Relaxed structures from a DFT study of vanadium on Zr's site in free-standing monolayer 1T-ZrSe2

They can include metastable forms and reference structures, such as a clean host or a free molecule. Learned potentials proposed many of the starting structures, and made any amorphous part.

A slab (Se72VZr35, charge -2, net moment 3 μB), relaxed in HSE06:
108
Lattice="22.7534 0 0 -11.3767 19.705 0 0 0 19" pbc="T T F"
Se 1.884 1.088 7.913
Se 5.68 1.078 7.93
Se 9.478 1.08 7.934
Se 13.274 1.079 7.933
Se 17.072 1.078 7.93
Se 20.869 1.088 7.912
Se 0 4.379 7.939
Se 3.774 4.38 7.93
Se 7.581 4.377 7.91
Se 11.376 4.374 7.91
Se 15.173 4.377 7.909
Se 18.98 4.381 7.93
Se 5.674 7.669 7.934
Se 9.476 7.666 7.91
Se 13.277 7.665 7.91
Se 17.079 7.669 7.933
Se 7.572 10.956 7.933
Se 11.377 10.952 7.909
Se 15.181 10.957 7.933
Se 9.47 14.246 7.929
Se 13.283 14.247 7.93
Se -7.584 17.516 7.939
Se 7.584 17.515 7.938
Se 11.376 17.53 7.912
Se -1.88 7.665 7.961
Se 1.88 7.664 7.961
Se 0 10.948 7.975
Se -3.78 10.954 7.96
Se 3.78 10.954 7.96
Se -5.68 14.245 7.96
Se -1.895 14.231 7.974
Se 1.895 14.23 7.974
Se 5.679 14.245 7.96
Se -3.799 17.501 7.961
Se 0 17.501 7.959
Se 3.799 17.501 7.96
V 0 0 9.498
Zr 3.661 -0.001 9.499
Zr 7.534 0 9.5
Zr 11.377 0 9.5
Zr 15.219 0 9.5
Zr 19.091 0.001 9.497
Zr -1.831 3.171 9.499
Zr 1.83 3.17 9.499
Zr 5.648 3.261 9.454
Zr 9.467 3.274 9.467
Zr 13.284 3.274 9.466
Zr 17.102 3.263 9.453
Zr -3.767 6.525 9.499
Zr 0 6.524 9.546
Zr 3.767 6.524 9.501
Zr 7.569 6.562 9.467
Zr 11.377 6.569 9.463
Zr 15.184 6.564 9.467
Zr -1.899 9.836 9.534
Zr 1.899 9.836 9.533
Zr -5.689 9.853 9.5
Zr 5.688 9.852 9.5
Zr 9.477 9.868 9.467
Zr 13.275 9.87 9.466
Zr -3.808 13.142 9.533
Zr 0 13.136 9.537
Zr 3.808 13.142 9.533
Zr -7.61 13.181 9.5
Zr 7.61 13.18 9.499
Zr 11.375 13.182 9.453
Zr -5.727 16.443 9.546
Zr -1.909 16.431 9.534
Zr 1.907 16.431 9.532
Zr 5.726 16.443 9.545
Zr -9.548 16.534 9.498
Zr 9.544 16.535 9.499
Se 7.577 2.204 11.04
Se 11.377 2.204 11.041
Se 15.176 2.204 11.039
Se 5.697 5.46 11.04
Se 9.481 5.474 11.026
Se 13.271 5.474 11.026
Se 17.056 5.46 11.039
Se 7.597 8.751 11.041
Se 11.377 8.757 11.026
Se 15.156 8.751 11.041
Se 9.497 12.042 11.039
Se 13.256 12.041 11.039
Se 0 2.174 11.084
Se 3.792 2.19 11.06
Se 18.961 2.189 11.058
Se -1.907 5.458 11.069
Se 1.906 5.458 11.069
Se -3.805 8.748 11.067
Se 3.804 8.748 11.067
Se 0 8.753 11.091
Se -5.703 12.036 11.067
Se -1.901 12.04 11.09
Se 1.9 12.039 11.09
Se 5.703 12.036 11.066
Se -7.604 15.325 11.069
Se -3.797 15.329 11.091
Se 0 15.331 11.09
Se 3.796 15.329 11.09
Se 7.603 15.325 11.068
Se 11.377 15.327 11.059
Se -9.494 18.618 11.084
Se -5.697 18.627 11.069
Se -1.898 18.626 11.067
Se 1.898 18.626 11.066
Se 5.697 18.627 11.068
Se 9.493 18.618 11.084

A slab (Se72VZr35, charge -2, net moment 1 μB), relaxed in HSE06:
108
Lattice="22.7534 0 0 -11.3767 19.705 0 0 0 19" pbc="T T F"
Se 5.675 1.082 7.934
Se 9.475 1.083 7.935
Se 13.276 1.083 7.934
Se 17.076 1.082 7.931
Se 0.002 4.381 7.936
Se 3.776 4.374 7.932
Se 7.583 4.378 7.911
Se 11.376 4.376 7.919
Se 15.171 4.378 7.911
Se 18.978 4.376 7.931
Se 5.676 7.665 7.935
Se 9.478 7.664 7.919
Se 13.275 7.664 7.92
Se 17.077 7.666 7.935
Se 11.377 10.949 7.912
Se -3.785 10.952 7.943
Se 3.785 10.951 7.941
Se 7.576 10.957 7.934
Se 15.177 10.957 7.936
Se 9.477 14.248 7.933
Se 13.278 14.25 7.935
Se -7.583 17.515 7.94
Se 0 17.507 7.941
Se 7.584 17.514 7.936
Se 1.837 1.059 7.963
Se 20.915 1.061 7.958
Se -1.886 7.662 7.952
Se 1.887 7.661 7.951
Se 0 10.949 7.959
Se -5.685 14.241 7.954
Se -1.895 14.231 7.959
Se 1.894 14.23 7.958
Se 5.685 14.24 7.95
Se -3.799 17.508 7.953
Se 3.798 17.508 7.95
Se 11.377 17.584 7.963
V 0.001 -0.001 9.496
Zr 3.717 -0.001 9.504
Zr 7.558 0.002 9.5
Zr 11.377 0 9.5
Zr 15.196 0 9.5
Zr 19.033 0.002 9.496
Zr -1.859 3.217 9.497
Zr 1.858 3.22 9.499
Zr 5.669 3.273 9.469
Zr 9.474 3.28 9.48
Zr 13.277 3.279 9.48
Zr 17.081 3.276 9.468
Zr -3.777 6.544 9.5
Zr 0.001 6.547 9.53
Zr 3.78 6.545 9.5
Zr 7.577 6.565 9.48
Zr 11.377 6.568 9.479
Zr 15.176 6.567 9.48
Zr -1.897 9.845 9.52
Zr 1.898 9.845 9.519
Zr -5.688 9.852 9.501
Zr 5.689 9.853 9.5
Zr 9.479 9.859 9.48
Zr 13.273 9.863 9.481
Zr -3.799 13.14 9.52
Zr 0.001 13.137 9.52
Zr 3.799 13.138 9.518
Zr -7.598 13.161 9.502
Zr 7.599 13.16 9.499
Zr 11.375 13.16 9.471
Zr -5.707 16.432 9.532
Zr -1.903 16.426 9.52
Zr 1.901 16.426 9.518
Zr 5.703 16.43 9.529
Zr -9.52 16.486 9.503
Zr 9.513 16.489 9.502
Se 0 2.12 11.035
Se 7.58 2.197 11.049
Se 15.175 2.198 11.047
Se 5.692 5.465 11.049
Se 9.482 5.475 11.04
Se 13.272 5.475 11.04
Se 17.062 5.464 11.048
Se 11.377 8.756 11.041
Se 9.489 12.044 11.049
Se 13.263 12.042 11.049
Se -9.54 18.645 11.041
Se 9.54 18.646 11.036
Se 3.793 2.192 11.063
Se 11.377 2.198 11.057
Se 18.962 2.19 11.06
Se -1.9 5.456 11.066
Se 1.901 5.456 11.067
Se -3.799 8.748 11.065
Se 3.801 8.748 11.065
Se 0.001 8.756 11.089
Se 7.592 8.754 11.058
Se 15.163 8.753 11.058
Se -5.699 12.04 11.066
Se -1.897 12.041 11.08
Se 1.899 12.041 11.08
Se 5.701 12.04 11.064
Se -7.6 15.33 11.07
Se -3.792 15.327 11.089
Se 0.001 15.329 11.08
Se 3.795 15.327 11.088
Se 7.601 15.331 11.067
Se 11.376 15.325 11.064
Se -5.699 18.623 11.069
Se -1.9 18.622 11.065
Se 1.9 18.622 11.064
Se 5.701 18.624 11.066

A slab (Se72VZr35, charge +2, net moment 1 μB), relaxed in HSE06:
108
Lattice="22.7534 0 0 -11.3767 19.705 0 0 0 19" pbc="T T F"
Se 5.657 1.077 7.933
Se 9.468 1.086 7.936
Se 13.276 1.086 7.936
Se 17.086 1.079 7.93
Se -0.004 4.354 7.917
Se 3.772 4.35 7.924
Se 7.574 4.369 7.934
Se 11.372 4.373 7.938
Se 15.17 4.37 7.934
Se 18.972 4.352 7.923
Se -1.899 7.646 7.93
Se 1.89 7.645 7.93
Se 5.678 7.652 7.935
Se 9.475 7.66 7.941
Se 13.269 7.66 7.941
Se 17.065 7.652 7.936
Se -3.8 10.941 7.935
Se -0.005 10.936 7.93
Se 3.79 10.941 7.934
Se 7.584 10.952 7.942
Se 11.372 10.954 7.945
Se 15.161 10.952 7.943
Se -5.703 14.235 7.943
Se -1.905 14.226 7.934
Se 1.896 14.226 7.933
Se 5.694 14.235 7.941
Se 9.487 14.26 7.947
Se 13.259 14.261 7.949
Se -7.609 17.514 7.941
Se -3.81 17.509 7.939
Se -0.005 17.509 7.934
Se 3.801 17.509 7.937
Se 7.601 17.513 7.938
Se 1.777 1.014 7.981
Se 20.966 1.015 7.976
Se 11.373 17.651 8.006
Zr 1.877 3.239 9.477
Zr 20.867 3.238 9.474
Zr 5.673 3.269 9.49
Zr 9.473 3.275 9.498
Zr 13.271 3.275 9.498
Zr 17.071 3.269 9.488
Zr -0.005 6.542 9.493
Zr 3.781 6.549 9.494
Zr 18.964 6.549 9.495
Zr 7.576 6.56 9.499
Zr 11.372 6.562 9.504
Zr 15.168 6.56 9.5
Zr -1.9 9.839 9.494
Zr 1.891 9.84 9.493
Zr 5.684 9.846 9.499
Zr 17.061 9.846 9.501
Zr 9.477 9.852 9.506
Zr 13.268 9.852 9.506
Zr -3.8 13.131 9.5
Zr -0.004 13.129 9.493
Zr 3.792 13.132 9.498
Zr 7.588 13.143 9.505
Zr 11.372 13.149 9.507
Zr 15.157 13.142 9.507
Zr -5.703 16.422 9.512
Zr -1.903 16.416 9.498
Zr 1.895 16.416 9.497
Zr 5.695 16.423 9.509
Zr -9.499 16.453 9.526
Zr 9.492 16.453 9.522
Zr -7.627 19.697 9.503
Zr -3.81 19.698 9.498
Zr -0.004 19.698 9.497
Zr 3.801 19.698 9.497
Zr 7.619 19.7 9.496
V 11.373 19.699 9.503
Se -0.004 2.042 10.996
Se -9.595 18.675 11.027
Se 9.587 18.676 11.021
Se 3.768 2.179 11.061
Se 7.568 2.182 11.059
Se 11.372 2.182 11.061
Se 15.177 2.182 11.058
Se 18.977 2.178 11.059
Se -1.891 5.43 11.051
Se 1.882 5.431 11.052
Se 5.674 5.457 11.057
Se 9.472 5.464 11.064
Se 13.272 5.464 11.064
Se 17.07 5.456 11.057
Se -3.792 8.739 11.058
Se -0.004 8.738 11.055
Se 3.784 8.739 11.057
Se 7.576 8.75 11.064
Se 11.372 8.754 11.069
Se 15.167 8.75 11.065
Se -5.696 12.039 11.064
Se -1.9 12.032 11.058
Se 1.892 12.032 11.057
Se 5.688 12.04 11.063
Se 9.478 12.045 11.069
Se 13.266 12.045 11.07
Se -7.603 15.34 11.078
Se -3.801 15.323 11.065
Se -0.004 15.319 11.058
Se 3.793 15.323 11.063
Se 7.595 15.341 11.075
Se 11.372 15.338 11.083
Se -5.716 18.614 11.068
Se -1.907 18.606 11.059
Se 1.899 18.606 11.059
Se 5.71 18.615 11.064

A slab (Se72VZr35, charge +1, net moment 4 μB), relaxed in HSE06:
108
Lattice="22.7534 0 0 -11.3767 19.705 0 0 0 19" pbc="T T F"
Se 5.675 1.083 7.932
Se 9.477 1.087 7.935
Se 13.276 1.087 7.935
Se 17.077 1.084 7.931
Se 0 4.376 7.936
Se 3.775 4.373 7.932
Se 7.582 4.378 7.924
Se 11.376 4.376 7.927
Se 15.171 4.378 7.923
Se 18.977 4.374 7.931
Se -1.887 7.66 7.945
Se 1.887 7.66 7.946
Se 5.68 7.665 7.936
Se 9.478 7.665 7.927
Se 13.275 7.665 7.926
Se 17.073 7.664 7.934
Se 0 10.947 7.949
Se -3.787 10.951 7.943
Se 3.787 10.95 7.945
Se 7.579 10.954 7.936
Se 11.376 10.95 7.924
Se 15.173 10.954 7.935
Se -5.687 14.242 7.946
Se -1.897 14.232 7.949
Se 1.897 14.232 7.95
Se 5.686 14.242 7.947
Se 9.477 14.249 7.932
Se 13.276 14.249 7.932
Se -7.587 17.517 7.937
Se -3.8 17.51 7.946
Se 0 17.51 7.944
Se 3.8 17.509 7.947
Se 7.587 17.517 7.937
Se 1.836 1.06 7.958
Se 20.915 1.062 7.957
Se 11.377 17.585 7.959
V 0 -0.001 9.494
Zr 3.715 -0.001 9.5
Zr 7.556 0.001 9.5
Zr 11.377 0 9.5
Zr 15.198 0.001 9.5
Zr 19.037 0.001 9.499
Zr -1.858 3.218 9.499
Zr 1.855 3.218 9.5
Zr 5.664 3.271 9.474
Zr 9.473 3.279 9.487
Zr 13.279 3.279 9.487
Zr 17.087 3.273 9.473
Zr -3.778 6.544 9.498
Zr 0 6.542 9.524
Zr 3.778 6.544 9.5
Zr 7.576 6.565 9.488
Zr 11.377 6.569 9.486
Zr 15.177 6.566 9.486
Zr -1.898 9.844 9.512
Zr 1.897 9.843 9.513
Zr -5.688 9.853 9.499
Zr 5.688 9.853 9.501
Zr 9.479 9.861 9.487
Zr 13.274 9.863 9.487
Zr -3.801 13.141 9.512
Zr 0 13.137 9.513
Zr 3.8 13.14 9.514
Zr -7.599 13.161 9.5
Zr 7.599 13.161 9.5
Zr 11.376 13.164 9.474
Zr -5.711 16.435 9.525
Zr -1.904 16.427 9.513
Zr 1.903 16.427 9.513
Zr 5.709 16.434 9.526
Zr -9.518 16.487 9.5
Zr 9.516 16.489 9.502
Se 0 2.12 11.039
Se -9.541 18.645 11.04
Se 9.54 18.645 11.04
Se 3.789 2.188 11.062
Se 7.576 2.196 11.053
Se 11.377 2.196 11.056
Se 15.177 2.197 11.053
Se 18.963 2.188 11.061
Se -1.9 5.458 11.066
Se 1.899 5.457 11.067
Se 5.689 5.464 11.053
Se 9.48 5.473 11.051
Se 13.273 5.474 11.05
Se 17.063 5.464 11.052
Se -3.797 8.751 11.063
Se 0 8.755 11.075
Se 3.797 8.751 11.065
Se 7.59 8.755 11.056
Se 11.376 8.759 11.05
Se 15.164 8.755 11.055
Se -5.697 12.041 11.064
Se -1.899 12.041 11.072
Se 1.898 12.041 11.073
Se 5.697 12.042 11.065
Se 9.49 12.046 11.054
Se 13.263 12.046 11.053
Se -7.6 15.332 11.067
Se -3.795 15.328 11.076
Se 0 15.329 11.073
Se 3.795 15.328 11.077
Se 7.6 15.332 11.068
Se 11.377 15.329 11.062
Se -5.702 18.622 11.067
Se -1.9 18.618 11.065
Se 1.899 18.618 11.065
Se 5.701 18.622 11.068

A slab (Se72VZr35, charge +1), relaxed in HSE06:
108
Lattice="22.7534 0 0 -11.3767 19.705 0 0 0 19" pbc="T T F"
Se -0.001 4.359 7.926
Se 3.813 4.354 7.918
Se 18.939 4.354 7.92
Se -1.912 7.652 7.946
Se 1.911 7.652 7.945
Se -0.001 10.942 7.941
Se 11.376 10.926 7.948
Se -5.699 14.232 7.943
Se -1.9 14.228 7.945
Se 1.899 14.227 7.944
Se 5.698 14.233 7.942
Se 9.471 14.196 7.887
Se 13.282 14.195 7.888
Se -3.802 17.516 7.948
Se 3.802 17.515 7.948
Se -7.569 17.562 7.905
Se 7.566 17.563 7.906
Se 11.376 17.612 7.89
Se 5.656 1.102 7.957
Se 9.471 1.097 7.968
Se 13.281 1.097 7.968
Se 17.099 1.102 7.959
Se 7.583 4.373 7.985
Se 11.376 4.373 7.987
Se 15.17 4.373 7.986
Se 5.689 7.637 7.969
Se 9.482 7.647 7.983
Se 13.271 7.648 7.984
Se 17.064 7.637 7.971
Se -3.803 10.943 7.953
Se 3.802 10.942 7.951
Se 7.584 10.93 7.957
Se 15.169 10.93 7.959
Se -0.001 17.516 7.952
Se 1.689 1.002 8.054
Se 21.063 1.001 8.057
Zr 9.551 16.446 9.336
Zr 13.202 16.445 9.337
Zr 1.978 3.334 9.418
Zr 20.775 3.335 9.419
Zr 9.49 3.28 9.547
Zr 13.263 3.281 9.547
Zr -3.812 6.61 9.533
Zr 0 6.563 9.479
Zr 3.811 6.61 9.531
Zr -1.889 9.857 9.5
Zr 1.888 9.857 9.499
Zr 5.706 9.875 9.518
Zr 9.477 9.852 9.527
Zr 13.276 9.851 9.529
Zr 17.047 9.877 9.52
Zr -3.794 13.136 9.509
Zr -0.001 13.147 9.51
Zr 3.793 13.136 9.507
Zr 11.376 13.128 9.472
Zr -7.599 13.167 9.515
Zr 7.597 13.167 9.513
Zr -5.718 16.408 9.502
Zr -1.906 16.416 9.506
Zr 1.907 16.416 9.505
Zr 5.719 16.408 9.504
Zr -7.598 19.691 9.518
Zr -3.796 19.687 9.503
Zr -0.001 19.689 9.516
Zr 3.793 19.687 9.5
Zr 7.597 19.689 9.523
Zr 5.717 3.264 9.551
Zr 17.036 3.262 9.553
Zr 7.588 6.562 9.555
Zr 11.376 6.576 9.555
Zr 15.165 6.561 9.557
V 0 0.274 9.703
Se -9.641 18.672 10.944
Se 9.638 18.67 10.947
Se -7.651 15.362 11.019
Se 7.649 15.361 11.019
Se 11.375 15.377 10.978
Se -0.001 2.077 11.084
Se 3.747 2.197 11.062
Se 7.571 2.162 11.097
Se 11.376 2.169 11.099
Se 15.18 2.161 11.097
Se 19.006 2.197 11.065
Se -1.867 5.412 11.053
Se 1.868 5.412 11.052
Se 5.672 5.466 11.092
Se 9.477 5.462 11.112
Se 13.276 5.462 11.113
Se 17.081 5.466 11.094
Se -3.776 8.743 11.083
Se 0 8.739 11.056
Se 3.776 8.743 11.081
Se 7.582 8.767 11.094
Se 11.376 8.763 11.099
Se 15.17 8.767 11.095
Se -5.694 12.044 11.075
Se -1.899 12.038 11.066
Se 1.899 12.037 11.065
Se 5.693 12.044 11.072
Se 9.496 12.064 11.062
Se 13.255 12.065 11.063
Se -3.812 15.332 11.063
Se 0 15.325 11.066
Se 3.809 15.331 11.063
Se -5.738 18.611 11.074
Se -1.912 18.604 11.075
Se 1.912 18.604 11.074
Se 5.737 18.609 11.076

A slab (Se72VZr35, net moment 3 μB), relaxed in HSE06:
108
Lattice="22.7534 0 0 -11.3767 19.705 0 0 0 19" pbc="T T F"
Se 17.035 1.128 7.742
Se 21.016 1.179 7.815
Se 7.591 17.361 7.816
Se 3.752 17.519 7.843
Se 13.281 1.101 7.904
Se 2.07 1.228 7.871
Se 0.059 4.431 7.888
Se 3.854 4.433 7.929
Se 11.391 4.385 7.947
Se 15.184 4.385 7.903
Se 18.984 4.42 7.872
Se -1.879 7.692 7.907
Se 1.91 7.678 7.92
Se 5.727 7.669 7.933
Se 17.059 7.698 7.928
Se 3.793 10.923 7.909
Se 7.612 10.898 7.936
Se -3.811 10.979 7.942
Se -0.015 10.964 7.91
Se 9.512 14.099 7.93
Se 1.868 14.235 7.885
Se 5.687 14.158 7.889
Se -1.935 14.259 7.938
Se -0.04 17.529 7.916
Se 5.702 1.105 7.98
Se 9.483 1.104 7.953
Se 7.611 4.387 7.956
Se 9.505 7.658 7.974
Se 13.282 7.671 7.961
Se 11.39 10.946 8.015
Se 15.141 10.998 7.992
Se -5.739 14.28 8.01
Se -3.857 17.532 7.981
Se 13.226 14.373 8.145
Se -7.745 17.487 8.118
Se 11.144 17.801 8.54
Zr 18.971 0.057 9.092
Zr 15.169 -0.001 9.436
Zr -1.795 3.235 9.407
Zr 17.124 3.309 9.411
Zr 3.75 13.132 9.433
Zr 1.871 16.42 9.446
Zr 5.63 16.426 9.358
Zr 7.532 0.032 9.544
Zr 11.354 0.014 9.492
V 0.267 0.467 9.502
Zr 1.898 3.289 9.499
Zr 5.695 3.299 9.514
Zr 9.493 3.282 9.515
Zr 13.308 3.275 9.481
Zr -3.738 6.54 9.455
Zr 3.773 6.534 9.499
Zr 11.393 6.541 9.529
Zr 0.01 6.582 9.486
Zr 7.594 6.559 9.527
Zr 15.195 6.572 9.486
Zr -5.664 9.84 9.507
Zr 5.645 9.776 9.498
Zr -1.904 9.862 9.485
Zr 1.884 9.856 9.471
Zr 7.491 12.973 9.499
Zr -0.031 13.137 9.468
Zr -3.817 13.163 9.518
Zr 9.284 16.078 9.505
Zr -1.906 16.445 9.511
Zr 3.697 0.064 9.591
Zr 9.498 9.813 9.563
Zr 13.285 9.829 9.551
Zr -7.584 13.135 9.564
Zr 11.411 13.088 9.641
Zr -5.697 16.484 9.587
Zr -9.436 16.455 9.91
Se 9.842 18.551 10.467
Se 19.017 2.039 10.881
Se 5.836 18.64 10.855
Se 15.237 2.17 10.99
Se 17.111 5.426 11.017
Se -1.894 5.491 11.019
Se -3.785 8.764 11.047
Se -0.004 8.786 11.044
Se 1.882 12.061 11.023
Se 0.004 15.339 11.035
Se 3.785 15.336 10.982
Se 1.955 18.611 11.007
Se 7.602 2.218 11.093
Se 11.415 2.188 11.057
Se 3.806 2.266 11.111
Se 0.027 2.41 11.128
Se 5.695 5.494 11.079
Se 9.503 5.469 11.089
Se 13.316 5.454 11.06
Se 1.913 5.554 11.07
Se 7.564 8.746 11.087
Se 11.394 8.735 11.112
Se 15.201 8.729 11.081
Se 3.779 8.794 11.065
Se 5.632 12.04 11.06
Se 9.417 12.002 11.109
Se -5.685 12.051 11.095
Se -1.896 12.059 11.052
Se -3.793 15.343 11.096
Se 7.451 15.284 11.073
Se -1.862 18.622 11.07
Se -5.666 18.651 11.127
Se 13.297 12.006 11.154
Se 11.242 15.25 11.188
Se -9.49 18.79 11.183
Se -7.539 15.315 11.258

A slab (Se72VZr35, charge +2, net moment 1 μB), relaxed in rev-vdW-DF2:
108
Lattice="22.6628 0 0 -11.3314 19.6266 0 0 0 19" pbc="T T F"
Se 0.13 4.404 7.743
Se 18.825 4.361 7.699
Se 20.853 0.867 7.823
Se 16.971 1.062 7.841
Se -1.929 7.663 7.763
Se 1.968 7.65 7.805
Se -0.015 10.933 7.801
Se 3.819 10.905 7.843
Se 1.869 14.201 7.846
Se 13.186 1.091 7.938
Se 15.098 4.348 7.915
Se 3.911 4.367 7.899
Se 5.739 7.63 7.909
Se 16.959 7.627 7.877
Se -3.831 10.932 7.866
Se 7.602 10.89 7.916
Se 5.683 14.148 7.876
Se 9.477 14.144 7.934
Se -1.936 14.211 7.885
Se 7.57 17.335 7.865
Se 3.762 17.446 7.87
Se 11.347 17.38 7.939
Se -0.038 17.471 7.921
Se 9.378 1.098 8.01
Se 7.56 4.341 8.03
Se 11.327 4.352 7.989
Se 9.459 7.613 7.993
Se 13.21 7.621 7.969
Se 11.337 10.889 7.987
Se 15.078 10.915 7.951
Se -5.734 14.23 7.967
Se 13.194 14.211 8.028
Se -3.847 17.487 7.998
Se 5.521 1.051 8.137
Se -7.649 17.556 8.13
Se 1.568 1.054 8.487
Zr 20.726 3.299 9.103
Zr -0.016 6.602 9.266
Zr 7.601 19.584 9.341
Zr 16.994 3.224 9.431
Zr 18.881 6.545 9.386
Zr -1.897 9.831 9.38
Zr 1.869 9.859 9.362
Zr -0.016 13.103 9.417
Zr 3.757 13.1 9.41
Zr 5.619 16.356 9.442
V 11.064 19.144 9.422
Zr 13.222 3.251 9.538
Zr 2.048 3.565 9.465
Zr 15.128 6.513 9.521
Zr 3.853 6.666 9.465
Zr 5.68 9.838 9.477
Zr 16.989 9.805 9.49
Zr 7.526 13.032 9.495
Zr -3.78 13.081 9.472
Zr 9.339 16.214 9.546
Zr -1.908 16.365 9.512
Zr 1.861 16.355 9.466
Zr 0.028 19.62 9.541
Zr 3.811 19.603 9.478
Zr 7.574 0.004 9.617
Zr 9.458 3.266 9.604
Zr 7.605 6.544 9.595
Zr 11.359 6.525 9.58
Zr 9.466 9.798 9.575
Zr 13.221 9.778 9.565
Zr 11.345 13.047 9.598
Zr 15.098 13.048 9.563
Zr -5.676 16.339 9.582
Zr 5.716 3.28 9.677
Zr 13.232 16.304 9.738
Zr -7.514 19.597 9.885
Se 0.137 1.89 10.454
Se -1.829 5.321 10.843
Se 19.06 2.175 10.892
Se -0.007 8.71 10.933
Se 17.079 5.409 11.014
Se 1.831 5.57 11.037
Se -3.726 8.671 10.994
Se 3.741 8.773 11.037
Se -1.885 11.975 11.011
Se 1.868 11.983 10.988
Se 3.759 15.243 11.031
Se 5.692 18.519 11.021
Se 11.374 2.16 11.147
Se 15.194 2.159 11.065
Se 13.262 5.427 11.129
Se 5.629 5.529 11.138
Se 15.151 8.697 11.103
Se 7.522 8.752 11.121
Se -5.642 11.968 11.091
Se 5.625 12.009 11.061
Se 9.393 11.983 11.13
Se -3.777 15.244 11.108
Se -0.002 15.239 11.051
Se 7.491 15.252 11.107
Se -9.747 18.521 11.127
Se -1.889 18.507 11.141
Se 1.902 18.512 11.08
Se 9.414 18.512 11.063
Se 7.583 2.179 11.217
Se 3.734 2.326 11.203
Se 9.458 5.454 11.179
Se 11.346 8.714 11.159
Se 13.229 11.97 11.16
Se -7.543 15.236 11.214
Se 11.237 15.216 11.176
Se -5.649 18.493 11.301

A slab (Se72VZr35, charge +1), relaxed in rev-vdW-DF2:
108
Lattice="22.6628 0 0 -11.3314 19.6266 0 0 0 19" pbc="T T F"
Se 11.33 17.521 7.85
Se 5.634 1.106 7.943
Se 9.434 1.103 7.949
Se 17.032 1.107 7.947
Se 3.789 4.328 7.918
Se 18.875 4.327 7.922
Se -0.002 4.356 7.919
Se -1.905 7.623 7.935
Se 1.905 7.623 7.934
Se -3.788 10.905 7.934
Se 0 10.893 7.923
Se 3.788 10.905 7.934
Se 7.555 10.874 7.94
Se 11.332 10.889 7.934
Se 15.109 10.874 7.94
Se 9.427 14.141 7.868
Se 13.236 14.142 7.868
Se -5.677 14.178 7.918
Se -1.889 14.173 7.922
Se 1.89 14.173 7.923
Se 5.679 14.178 7.919
Se -3.783 17.445 7.921
Se 3.785 17.446 7.922
Se -7.533 17.506 7.883
Se 0.001 17.455 7.928
Se 7.533 17.509 7.886
Se 1.702 1.015 8.023
Se 20.96 1.016 8.023
Se 13.233 1.103 7.951
Se 7.553 4.364 7.977
Se 11.332 4.354 7.982
Se 15.111 4.364 7.98
Se 5.664 7.601 7.959
Se 9.45 7.618 7.977
Se 13.214 7.619 7.978
Se 16.999 7.601 7.96
Zr 9.515 16.389 9.341
Zr 13.15 16.392 9.342
Zr 1.954 3.306 9.449
Zr 7.549 0.003 9.496
Zr 15.111 0.004 9.499
Zr 20.71 3.309 9.456
Zr 0.001 6.524 9.496
Zr -3.791 6.592 9.544
Zr 3.791 6.591 9.543
Zr -1.873 9.817 9.506
Zr 1.874 9.818 9.505
Zr 5.689 9.841 9.525
Zr 9.429 9.815 9.54
Zr 13.234 9.815 9.54
Zr 16.975 9.842 9.526
Zr -7.57 13.135 9.512
Zr -3.775 13.074 9.507
Zr 0 13.111 9.508
Zr 3.775 13.073 9.508
Zr 7.57 13.134 9.514
Zr 11.332 13.067 9.47
Zr -5.682 16.347 9.495
Zr 5.684 16.346 9.496
Zr -1.904 16.358 9.504
Zr 1.906 16.357 9.504
Zr -7.577 19.596 9.535
Zr -0.001 19.605 9.515
Zr 7.572 19.597 9.54
Zr 5.676 3.251 9.564
Zr 9.458 3.276 9.561
Zr 13.206 3.276 9.563
Zr 16.988 3.252 9.569
Zr 7.552 6.525 9.57
Zr 15.111 6.525 9.572
Zr 11.331 6.571 9.574
V -0.009 0.275 9.665
Se -7.611 15.297 11.042
Se 7.612 15.296 11.043
Se 11.331 15.336 11.004
Se -9.581 18.586 10.973
Se 9.584 18.585 10.975
Se 0 2.082 11.115
Se 7.538 2.145 11.124
Se 15.123 2.145 11.127
Se 3.732 2.193 11.105
Se 11.331 2.162 11.129
Se 18.93 2.194 11.109
Se -1.855 5.404 11.097
Se 1.856 5.402 11.094
Se 5.651 5.447 11.129
Se 9.434 5.441 11.149
Se 17.012 5.449 11.131
Se -3.757 8.709 11.113
Se 0 8.721 11.089
Se 3.757 8.708 11.112
Se 7.551 8.743 11.127
Se 11.332 8.73 11.135
Se 15.112 8.744 11.128
Se -5.665 12 11.096
Se -1.893 11.998 11.089
Se 1.894 11.998 11.089
Se 5.666 11.999 11.096
Se 9.465 12.027 11.087
Se 13.199 12.028 11.087
Se -3.796 15.282 11.081
Se 0 15.265 11.085
Se 3.796 15.282 11.082
Se -5.708 18.536 11.096
Se -1.901 18.533 11.093
Se 1.902 18.533 11.094
Se 5.711 18.534 11.1
Se 13.229 5.441 11.15
